Relaxed structures from a DFT study of these cases:
- a Ga dangling bond (backed by three As) with added F near the interface of Al2O3 on In0.5Ga0.5As(110)
- a Ga dangling bond (backed by three As) near the interface of Al2O3 on In0.5Ga0.5As(110)

They can include metastable forms and reference structures, such as a clean host or a free molecule. Learned potentials proposed many of the starting structures, and made any amorphous part.

A periodic cell (Al60As54FGa30H4In24O90, charge -1), relaxed in r2SCAN:
263
Lattice="11.849 0 0 0 12.4576 0 0.4713 -0.3127 30.4117" pbc="T T T"
As 1.652 4.146 0.102
As 1.632 8.255 0.154
As 7.351 8.271 0.16
As 1.631 0 0.282
As 7.811 4.163 0.434
Ga 3.1 6.211 0.454
Ga 9.06 1.923 0.658
Ga 8.89 6.47 0.664
Ga 8.921 10.037 0.72
Ga 2.774 2.118 0.81
Ga 2.742 10.319 0.785
As 7.721 12.296 0.781
H 8.531 12.306 2.061
In 0.228 4.149 2.331
In 0.276 8.239 2.413
In 6.13 4.187 2.527
As 4.431 6.179 2.549
As 10.44 6.218 2.543
In 6.056 8.228 2.457
In 0.153 12.37 2.468
As 4.462 2.136 2.558
As 10.488 2.052 2.619
As 4.405 10.277 2.58
As 10.441 10.252 2.615
In 5.846 12.416 2.691
As 1.698 4.131 4.546
As 7.621 -0.041 4.647
Ga 3.045 2.039 4.611
Ga 8.996 2.057 4.646
Ga 3.121 6.184 4.631
Ga 9.028 6.192 4.624
As 1.733 8.244 4.594
As 7.641 8.262 4.567
Ga 9.007 10.332 4.647
As 1.707 12.393 4.587
As 7.644 4.13 4.66
Ga 3.075 10.323 4.673
As 4.44 1.979 6.615
In 11.948 4.114 6.641
In 6.053 -0.059 6.749
In 0.171 -0.037 6.728
As 10.384 2.013 6.695
As 4.447 6.198 6.684
As 10.38 6.207 6.692
In 6.056 8.248 6.673
In 0.124 8.28 6.672
As 4.459 10.325 6.712
As 10.377 10.364 6.699
In 5.989 4.085 6.806
As 7.646 -0.014 8.829
As 1.803 0.076 8.768
Ga 9.05 2.05 8.796
Ga 3.27 2.311 8.803
F 4.644 3.91 8.794
As 7.722 4.117 8.797
As 1.636 4.166 8.761
Ga 3.08 6.185 8.761
Ga 9.048 6.191 8.795
As 1.717 8.29 8.751
As 7.661 8.26 8.762
Ga 3.039 10.393 8.753
Ga 9.003 10.357 8.767
In 0.171 -0.036 10.811
In 5.98 4.094 10.786
As 4.443 6.215 10.835
In 6.052 8.257 10.842
In 11.981 8.29 10.841
As 4.471 10.337 10.774
As 10.366 10.364 10.828
In 6.042 -0.036 10.922
As 10.382 2.021 10.889
In 11.964 4.104 10.889
As 10.389 6.202 10.895
As 4.432 1.993 11.004
Ga 3.163 10.34 12.85
Ga 8.927 10.373 12.843
As 1.739 -0.088 12.935
Ga 8.972 2.067 12.944
As 1.773 4.103 12.947
Ga 3.103 6.205 12.871
As 1.748 8.284 12.911
As 7.622 8.251 12.946
As 7.603 0.003 13.02
As 7.588 4.134 12.953
Ga 8.99 6.18 12.951
Ga 3.098 1.989 13.059
In 11.839 -0.103 14.867
As 10.457 2.071 14.947
As 10.259 10.3 14.868
As 4.579 10.408 14.871
In 12.05 4.12 15.029
As 4.376 6.176 14.981
As 10.44 6.192 14.994
In 6.003 8.228 15.026
In 11.954 8.348 14.953
In 6.006 4.096 15.07
As 4.454 2.007 15.184
In 6.244 0.005 15.312
Ga 2.62 6.471 16.692
Ga 3.039 10.344 16.743
As 1.598 -0.077 16.933
Ga 8.922 10.285 16.93
Ga 2.803 2.037 17.031
As 7.903 3.876 16.965
Ga 9.024 6.052 16.994
Ga 9.544 1.849 17.236
As 7.57 8.08 17.166
As 1.404 8.509 17.161
As 1.497 4.268 17.33
As 7.825 0.013 17.452
H 4.009 10.487 17.991
H 7.17 3.984 18.288
O 3.594 6.629 18.334
O 10.335 9.971 18.289
O 10.789 2.79 18.442
O 3.408 1.434 18.915
O 9.978 5.53 18.857
O 10.459 0.45 19.086
O 4.985 4.048 19.145
Al 11.328 4.402 19.063
Al 10.992 11.322 19.208
Al 2.106 0.13 19.293
Al 3.789 5.265 19.4
Al 3.868 7.83 19.587
Al 7.044 8.426 19.612
O 5.165 9.011 19.58
Al 9.745 9.084 19.725
O 8.051 9.856 19.684
O 0.798 11.16 19.741
O 8.768 7.644 19.886
Al 11.161 1.797 19.958
Al 4.029 2.666 20.003
O 6.273 11.548 20.07
O 2.784 4.064 20.246
O 1.108 1.349 20.279
Al 9.009 6.008 20.255
Al 4.858 10.6 20.324
O 3.203 11.271 20.265
O 5.943 2.283 20.425
Al 6.249 4 20.397
O 0.732 5.697 20.434
O 2.31 8.353 20.368
O 7.354 5.371 20.544
O 4.523 6.478 20.531
Al 1.894 10.094 20.547
O 10.95 3.59 20.729
O 11.294 8.522 20.672
Al 6.321 0.657 20.762
O 10.071 10.715 20.771
Al 8.112 11.182 20.763
Al 0.8 7.383 20.91
O 8.05 0.506 21.12
O 6.696 7.93 21.391
Al 1.667 4.599 21.504
Al 5.942 6.303 21.612
O 10.678 1.189 21.709
O 3.552 2.129 21.691
Al 1.859 1.77 21.806
O 5.453 4.481 21.926
O 9.837 5.912 21.878
Al 11.182 9.932 21.976
O 5.248 0.396 22.084
O 4.978 10.169 22.104
Al 9.017 1.39 22.239
Al 10.227 4.178 22.243
O 1.191 9.95 22.163
O 7.762 10.465 22.394
O 1.141 3.185 22.536
Al 6.456 9.239 22.545
O 8.752 3.126 22.61
O 2.629 5.422 22.732
O 0.576 7.072 22.726
O 1.423 0.482 22.974
Al 4.828 1.956 23.006
Al 10.634 7.135 23.007
Al 11.474 0.406 23.072
O 5.203 6.578 23.183
O 10.42 8.863 23.182
Al 4.761 11.588 23.24
Al 4.329 5.012 23.348
O 11.037 11.225 23.301
O 8.942 0.419 23.721
O 11.135 4.366 23.737
Al 1.969 9.649 23.724
O 2.897 8.167 23.833
O 6.458 1.949 23.895
Al 1.967 6.606 23.925
Al 7.959 11.365 23.947
Al 7.604 3.286 24.111
O 4.283 3.402 24.061
O 3.213 10.878 24.144
O 4.098 0.717 24.17
O 6.137 8.726 24.183
O 6.261 11.668 24.193
Al 0.475 2.978 24.323
O 11.19 1.538 24.389
Al 4.532 7.637 24.413
Al 2.353 0.55 24.502
O 6.94 4.745 24.649
O 10.131 6.698 24.63
Al 10.716 10.019 24.598
O 3.601 6.015 24.921
O 0.698 9.663 24.915
O 2.071 2.224 24.971
O 8.859 10.249 24.956
Al 9.508 1.259 25.24
Al 6.006 0.645 25.282
Al 11.239 5.321 25.277
O 8.828 2.904 25.352
O 0.91 6.387 25.399
Al 3.699 2.78 25.596
O 12.102 3.829 25.881
Al 6.558 8.507 25.902
O 7.726 0.454 25.968
Al 3.333 11.018 25.985
O 2.059 -0.214 26.055
O 7.528 7.009 26.069
O 4.825 8.172 26.134
Al 9.279 7.024 26.162
O 5.033 1.801 26.343
Al 6.86 5.306 26.281
O 4.943 11.464 26.312
O 10.773 10.317 26.366
Al 3.783 5.601 26.653
O 2.996 3.979 26.755
O 10.196 5.635 26.769
O 2.526 9.7 26.829
Al 0.655 9.944 26.77
Al 8.987 10.094 26.787
O 10.087 1.404 26.89
O 7.14 9.816 26.929
O 5.381 5.426 27.07
Al 1.185 6.818 27.146
Al 8.992 3.047 27.157
Al 1.329 3.664 27.294
O 9.456 8.366 27.285
O 2.904 6.956 27.436
O 7.743 4.31 27.479
Al 3.741 8.559 27.532
O 12.149 8.275 27.578
Al 7.934 0.339 27.736
Al 5.766 10.734 27.701
O 0.95 1.958 27.826
Al 1.767 0.303 27.855
O 0.74 5.278 27.956
O 0.499 11.441 27.961
O 9.083 11.46 27.98
Al 4.979 1.217 28.091
O 3.413 0.555 28.235
O 6.293 -0.122 28.305
Al 11.093 1.843 28.251
O 8.039 1.993 28.272
O 10.413 3.496 28.316
Al 10.856 5.203 28.362
O 4.743 9.584 28.489
Al 10.669 8.25 28.626
Al 10.729 11.474 28.797
Al 6.958 3.332 28.86
O 5.433 2.585 29.028
O 10.514 6.605 29.352
O 10.706 0.697 29.506
O 10.587 9.807 29.49
H 4.634 5.909 29.709

A periodic cell (Al60As54FGa30H4In24O90, charge -1), relaxed in r2SCAN:
263
Lattice="11.849 0 0 0 12.4576 0 0.4713 -0.3127 30.4117" pbc="T T T"
As 1.685 4.142 0.073
As 7.351 8.283 0.142
As 1.618 8.271 0.152
As 1.661 0.037 0.262
As 7.81 4.165 0.437
Ga 3.093 6.234 0.45
Ga 9.06 1.921 0.673
Ga 8.877 6.48 0.662
Ga 8.917 10.047 0.721
Ga 2.737 10.335 0.775
As 7.706 12.306 0.785
Ga 2.821 2.139 0.87
H 8.495 12.308 2.079
In 0.221 4.171 2.275
In 0.273 8.249 2.415
In 6.068 8.243 2.438
In 0.157 12.374 2.429
In 6.067 4.155 2.482
As 4.441 6.206 2.538
As 10.43 6.231 2.537
As 10.495 2.061 2.631
As 4.414 10.283 2.56
As 10.432 10.263 2.619
In 5.796 0.01 2.675
As 4.381 2.158 2.719
As 1.672 4.226 4.485
As 1.712 12.325 4.54
As 7.589 -0.044 4.63
Ga 8.967 2.043 4.647
As 7.652 4.143 4.582
Ga 3.126 6.2 4.612
Ga 9.043 6.208 4.638
As 1.731 8.239 4.602
As 7.637 8.264 4.565
Ga 3.077 10.298 4.644
Ga 8.999 10.339 4.661
Ga 2.844 2.071 4.932
F 1.528 2.063 6.535
In 0.165 4.042 6.636
In 0.178 0.056 6.663
As 10.295 2.039 6.713
In 6.086 4.128 6.699
As 4.449 6.177 6.704
As 10.387 6.159 6.712
In 6.049 8.252 6.669
In 11.93 8.271 6.655
As 4.459 10.34 6.698
As 10.388 10.392 6.697
In 6.067 -0.039 6.763
As 4.508 2.05 6.773
As 1.699 8.271 8.737
As 1.721 -0.064 8.793
As 7.646 -0.046 8.847
Ga 8.985 2.041 8.795
Ga 3.047 2.057 8.778
As 7.645 4.125 8.814
As 1.698 4.153 8.79
Ga 3.067 6.201 8.765
Ga 9.023 6.195 8.78
As 7.656 8.265 8.758
Ga 3.077 10.334 8.757
Ga 9.021 10.344 8.751
As 4.462 6.19 10.809
In 6.067 8.25 10.841
In 11.98 8.272 10.842
As 4.483 10.329 10.788
As 10.358 10.341 10.832
In 6.023 -0.013 10.909
In 11.977 -0.043 10.86
As 4.419 2.042 10.898
As 10.37 2.042 10.874
In 6.037 4.1 10.887
In 11.982 4.113 10.883
As 10.377 6.189 10.882
Ga 3.162 10.335 12.85
Ga 8.92 10.366 12.841
As 1.762 -0.072 12.93
Ga 8.991 2.045 12.945
Ga 3.113 6.186 12.858
Ga 9.003 6.186 12.949
As 1.76 8.27 12.901
As 7.594 0.002 13.009
Ga 3.124 2.017 13.009
As 1.769 4.103 12.955
As 7.612 4.124 13.003
As 7.621 8.243 12.954
In 11.861 -0.099 14.866
In 11.957 8.34 14.939
As 10.271 10.304 14.856
As 4.58 10.406 14.871
As 10.461 2.064 14.962
In 12.055 4.113 15.042
As 4.383 6.174 14.975
As 10.443 6.185 14.995
In 6.006 8.227 15.035
In 6.006 4.094 15.111
As 4.458 2.004 15.162
In 6.248 0.004 15.307
Ga 2.626 6.468 16.689
Ga 3.036 10.335 16.741
As 1.608 -0.079 16.937
Ga 8.934 10.282 16.923
Ga 2.811 2.036 17.023
As 7.921 3.861 16.981
Ga 9.03 6.046 17.003
As 7.58 8.078 17.169
As 1.399 8.502 17.151
Ga 9.577 1.818 17.271
As 1.51 4.268 17.333
As 7.828 0.002 17.446
H 4.005 10.465 17.99
H 7.183 3.99 18.299
O 3.601 6.636 18.33
O 10.343 9.98 18.287
O 10.811 2.806 18.453
O 3.416 1.441 18.911
O 9.988 5.537 18.863
O 10.474 0.468 19.064
O 4.992 4.055 19.145
Al 11.346 4.42 19.083
Al 10.998 11.333 19.206
Al 2.116 0.137 19.296
Al 3.797 5.273 19.401
Al 3.875 7.837 19.584
Al 7.052 8.431 19.616
O 5.173 9.017 19.581
Al 9.752 9.092 19.723
O 8.059 9.862 19.683
O 0.804 11.169 19.742
O 8.776 7.651 19.888
Al 11.175 1.808 19.965
Al 4.035 2.673 20.003
O 6.279 11.554 20.072
O 2.789 4.072 20.245
O 1.119 1.355 20.283
Al 9.016 6.015 20.261
Al 4.865 10.604 20.331
O 3.21 11.274 20.261
O 5.949 2.288 20.424
Al 6.255 4.005 20.399
O 0.731 5.697 20.428
O 2.314 8.358 20.361
O 7.361 5.377 20.544
O 4.53 6.486 20.53
Al 1.899 10.099 20.546
O 10.959 3.596 20.741
O 11.303 8.532 20.665
Al 6.325 0.662 20.768
O 10.079 10.727 20.766
Al 8.114 11.187 20.764
Al 0.803 7.387 20.908
O 8.056 0.512 21.118
O 6.703 7.936 21.392
Al 1.673 4.604 21.506
Al 5.946 6.309 21.613
O 10.684 1.187 21.704
O 3.558 2.137 21.69
Al 1.867 1.775 21.813
O 5.457 4.488 21.925
O 9.843 5.916 21.882
Al 11.19 9.94 21.974
O 5.247 0.399 22.084
O 4.983 10.172 22.107
Al 9.023 1.395 22.24
O 1.199 9.954 22.163
Al 10.233 4.183 22.254
O 7.769 10.469 22.393
O 1.149 3.191 22.54
Al 6.462 9.243 22.549
O 8.759 3.13 22.612
O 2.635 5.43 22.73
O 0.582 7.074 22.721
O 1.428 0.486 22.975
Al 4.832 1.96 23.01
Al 10.641 7.139 23.013
Al 11.48 0.41 23.073
O 5.207 6.584 23.184
O 10.426 8.867 23.176
Al 4.763 11.591 23.245
O 11.043 11.229 23.299
Al 4.334 5.017 23.351
O 8.951 0.422 23.719
O 11.143 4.371 23.745
Al 1.976 9.655 23.727
O 2.904 8.172 23.832
O 6.464 1.951 23.892
Al 1.974 6.611 23.927
Al 7.967 11.369 23.949
Al 7.608 3.288 24.114
O 4.287 3.406 24.062
O 3.217 10.884 24.149
O 4.101 0.72 24.172
O 6.143 8.73 24.185
O 6.269 11.673 24.188
Al 0.483 2.982 24.333
O 11.195 1.544 24.388
Al 4.537 7.642 24.415
Al 2.355 0.551 24.507
O 6.945 4.75 24.648
O 10.141 6.705 24.635
Al 10.722 10.022 24.596
O 3.606 6.019 24.921
O 0.701 9.662 24.913
O 2.079 2.227 24.97
O 8.865 10.249 24.954
Al 9.513 1.262 25.242
Al 6.012 0.644 25.285
Al 11.249 5.325 25.286
O 8.833 2.907 25.352
O 0.916 6.394 25.401
Al 3.705 2.784 25.6
O 12.114 3.834 25.891
Al 6.564 8.511 25.904
O 7.736 0.453 25.965
Al 3.338 11.031 25.995
O 2.052 -0.214 26.057
O 7.536 7.013 26.069
O 4.832 8.175 26.135
Al 9.286 7.03 26.166
O 5.046 1.808 26.34
Al 6.867 5.31 26.28
O 4.956 11.468 26.303
O 10.779 10.325 26.361
Al 3.788 5.605 26.655
O 3.002 3.983 26.757
O 10.2 5.638 26.772
O 2.532 9.706 26.829
Al 0.66 9.951 26.771
Al 8.995 10.099 26.787
O 10.095 1.409 26.891
O 7.147 9.821 26.927
O 5.387 5.432 27.067
Al 9 3.053 27.158
Al 1.19 6.826 27.15
Al 1.339 3.668 27.315
O 9.463 8.373 27.287
O 2.909 6.962 27.436
O 7.75 4.316 27.478
Al 3.746 8.565 27.532
O 12.152 8.283 27.578
Al 7.943 0.344 27.735
Al 5.773 10.741 27.698
O 0.955 1.957 27.832
Al 1.772 0.301 27.875
O 0.743 5.289 27.96
O 0.501 11.439 27.966
O 9.089 11.463 27.98
Al 4.989 1.224 28.089
O 3.43 0.543 28.204
O 6.302 -0.116 28.3
Al 11.098 1.845 28.256
O 8.045 1.998 28.268
O 10.42 3.5 28.32
Al 10.86 5.208 28.367
O 4.748 9.593 28.485
Al 10.675 8.256 28.632
Al 10.733 11.477 28.802
Al 6.966 3.336 28.859
O 5.439 2.593 29.024
O 10.516 6.61 29.354
O 10.708 0.699 29.51
O 10.589 9.812 29.495
H 4.634 5.948 29.71

A periodic cell (Al60As54FGa30H4In24O90, net moment 1 μB), relaxed in r2SCAN:
263
Lattice="11.849 0 0 0 12.4576 0 0.4713 -0.3127 30.4117" pbc="T T T"
As 1.672 4.142 0.066
As 1.633 8.245 0.159
As 7.34 8.277 0.158
As 1.641 12.447 0.281
As 7.812 4.157 0.423
Ga 3.107 6.209 0.453
Ga 9.057 1.908 0.636
Ga 8.879 6.475 0.647
Ga 8.925 10.031 0.716
Ga 2.782 2.112 0.792
Ga 2.747 10.308 0.779
As 7.72 12.282 0.778
H 8.533 12.3 2.057
In 0.215 4.154 2.269
In 0.289 8.231 2.419
In 6.118 4.182 2.489
As 10.436 6.223 2.526
In 6.059 8.218 2.455
In 0.162 12.366 2.455
As 10.494 2.046 2.595
As 4.467 2.123 2.56
As 4.432 6.175 2.56
As 10.45 10.248 2.616
As 4.407 10.266 2.585
In 5.848 12.404 2.676
As 1.661 4.12 4.479
As 7.624 -0.035 4.643
Ga 3.038 2.03 4.6
Ga 9.034 2.038 4.632
As 7.693 4.12 4.593
Ga 9.061 6.201 4.622
As 1.749 8.213 4.605
As 7.65 8.26 4.566
Ga 9.018 10.32 4.642
As 1.711 12.38 4.589
Ga 3.132 6.135 4.651
Ga 3.063 10.304 4.662
In 0.133 -0.035 6.685
As 10.384 2.037 6.711
As 4.384 2.101 6.734
F 3.256 3.831 6.663
In 0.169 4.1 6.651
In 6.128 4.124 6.707
As 4.503 6.211 6.713
As 10.388 6.168 6.709
In 0.124 8.25 6.664
In 6.086 8.286 6.679
As 10.381 10.342 6.698
As 4.451 10.367 6.707
In 6.112 -0.059 6.775
As 1.701 -0.073 8.79
Ga 9.049 2.04 8.813
As 1.667 4.095 8.822
As 7.678 4.102 8.822
Ga 3.079 6.15 8.75
Ga 9.037 6.183 8.799
As 1.715 8.242 8.752
As 7.672 8.264 8.771
Ga 3.075 10.318 8.768
Ga 9.034 10.334 8.775
As 7.674 -0.03 8.859
Ga 3.047 2.007 8.874
As 4.457 6.163 10.806
In 6.059 8.228 10.845
As 4.484 10.319 10.788
As 10.365 10.333 10.847
In 6.04 -0.036 10.926
In 11.971 -0.047 10.884
As 4.439 2.022 10.93
As 10.369 2.029 10.914
In 6.053 4.091 10.893
In 11.967 4.1 10.924
As 10.376 6.185 10.898
In 11.986 8.26 10.854
As 1.765 -0.088 12.935
Ga 3.118 6.167 12.869
As 1.764 8.254 12.907
Ga 3.163 10.319 12.858
Ga 8.915 10.348 12.854
As 7.591 -0.019 13.027
Ga 3.115 2.005 13.038
Ga 8.978 2.028 12.982
As 1.765 4.091 12.975
As 7.606 4.109 13.016
Ga 8.993 6.174 12.966
As 7.61 8.23 12.956
In 11.855 -0.116 14.871
In 11.95 8.322 14.943
As 10.268 10.286 14.859
As 4.573 10.39 14.875
As 10.455 2.044 14.986
As 4.381 6.162 14.982
As 10.434 6.17 15.002
In 6.001 8.215 15.046
In 6.008 4.086 15.136
In 12.043 4.098 15.06
As 4.456 1.999 15.171
In 6.23 -0.01 15.319
Ga 2.617 6.46 16.692
Ga 3.024 10.322 16.742
As 1.607 -0.084 16.93
Ga 8.919 10.266 16.923
Ga 2.801 2.035 17.028
As 7.925 3.835 16.994
Ga 9.021 6.026 17.015
As 7.573 8.063 17.171
As 1.386 8.493 17.151
Ga 9.595 1.769 17.312
As 1.505 4.265 17.337
As 7.812 -0.02 17.446
H 3.994 10.45 17.987
H 7.168 3.985 18.299
O 3.59 6.634 18.331
O 10.329 9.981 18.283
O 10.817 2.814 18.459
O 3.402 1.441 18.906
O 9.977 5.538 18.863
O 10.467 0.48 19.036
O 4.978 4.055 19.141
Al 11.342 4.43 19.097
Al 10.979 11.337 19.201
Al 2.102 0.134 19.293
Al 3.785 5.273 19.403
Al 3.86 7.836 19.586
Al 7.037 8.43 19.616
O 5.16 9.015 19.578
Al 9.737 9.092 19.72
O 8.044 9.861 19.681
O 0.786 11.173 19.734
O 8.761 7.65 19.881
Al 11.168 1.814 19.967
Al 4.022 2.673 20
O 6.262 11.553 20.069
O 2.775 4.072 20.243
O 1.106 1.353 20.279
Al 8.999 6.016 20.259
Al 4.85 10.602 20.328
O 3.194 11.271 20.254
O 5.933 2.286 20.418
Al 6.242 4.003 20.396
O 0.709 5.692 20.419
O 2.295 8.356 20.355
O 7.345 5.376 20.541
O 4.515 6.486 20.531
Al 1.879 10.099 20.539
O 10.944 3.597 20.746
O 11.284 8.533 20.663
Al 6.31 0.662 20.762
O 10.064 10.736 20.76
Al 8.094 11.186 20.762
Al 0.784 7.385 20.901
O 8.042 0.512 21.109
O 6.69 7.934 21.391
Al 1.657 4.602 21.504
Al 5.934 6.307 21.612
O 10.667 1.18 21.693
O 3.546 2.134 21.686
Al 1.855 1.774 21.808
O 5.444 4.485 21.923
O 9.825 5.919 21.879
Al 11.171 9.943 21.972
O 5.238 0.399 22.083
O 4.968 10.171 22.103
Al 9.007 1.393 22.234
O 1.18 9.956 22.156
Al 10.211 4.186 22.253
O 7.752 10.47 22.393
O 1.136 3.189 22.537
Al 6.447 9.242 22.546
O 8.741 3.128 22.609
O 2.619 5.43 22.725
O 0.564 7.072 22.714
O 1.414 0.485 22.97
Al 4.818 1.961 23.005
Al 10.623 7.142 23.007
Al 11.466 0.41 23.066
O 5.193 6.582 23.181
O 10.41 8.87 23.175
Al 4.751 11.59 23.239
Al 4.319 5.016 23.346
O 11.026 11.231 23.298
O 8.93 0.423 23.715
O 11.126 4.372 23.738
Al 1.957 9.653 23.717
O 2.885 8.172 23.828
O 6.447 1.952 23.894
Al 1.957 6.611 23.921
Al 7.948 11.369 23.948
Al 7.59 3.289 24.111
O 4.27 3.406 24.057
O 3.201 10.882 24.139
O 4.088 0.72 24.169
O 6.126 8.73 24.182
O 6.249 11.669 24.194
Al 0.465 2.983 24.323
O 11.177 1.545 24.379
Al 4.52 7.642 24.409
Al 2.344 0.553 24.498
O 6.925 4.748 24.649
O 10.123 6.706 24.63
Al 10.705 10.024 24.596
O 3.59 6.02 24.918
O 0.686 9.668 24.911
O 2.06 2.225 24.971
O 8.85 10.253 24.956
Al 9.497 1.264 25.234
Al 5.994 0.649 25.279
Al 11.23 5.326 25.277
O 8.816 2.907 25.35
O 0.9 6.393 25.396
Al 3.688 2.784 25.594
O 12.092 3.833 25.882
Al 6.546 8.51 25.9
O 7.714 0.454 25.965
Al 3.322 11.016 25.978
O 2.05 -0.213 26.05
O 7.516 7.011 26.069
O 4.813 8.177 26.132
Al 9.267 7.028 26.159
O 5.021 1.803 26.345
Al 6.847 5.309 26.28
O 4.928 11.466 26.315
O 10.763 10.319 26.368
Al 3.774 5.605 26.649
O 2.987 3.983 26.752
O 10.183 5.639 26.767
O 2.515 9.702 26.828
Al 0.646 9.946 26.767
Al 8.975 10.096 26.785
O 10.077 1.404 26.885
O 7.128 9.817 26.929
O 5.369 5.43 27.075
Al 1.176 6.82 27.143
Al 8.979 3.048 27.153
Al 1.321 3.669 27.294
O 9.443 8.368 27.285
O 2.894 6.958 27.438
O 7.729 4.31 27.478
Al 3.731 8.561 27.528
O 12.141 8.277 27.58
Al 7.919 0.338 27.731
Al 5.752 10.733 27.701
Al 1.757 0.31 27.835
O 0.939 1.961 27.823
O 0.728 5.283 27.956
O 0.491 11.449 27.96
O 9.07 11.461 27.981
Al 4.966 1.216 28.089
O 3.396 0.564 28.243
Al 11.081 1.846 28.242
O 6.28 -0.122 28.306
O 8.028 1.992 28.27
O 10.4 3.498 28.316
Al 10.844 5.205 28.356
O 4.728 9.585 28.494
Al 10.659 8.251 28.62
Al 10.719 11.475 28.787
Al 6.944 3.328 28.852
O 5.422 2.578 29.037
O 10.501 6.606 29.352
O 10.693 0.701 29.504
O 10.58 9.808 29.49
H 4.659 5.919 29.727
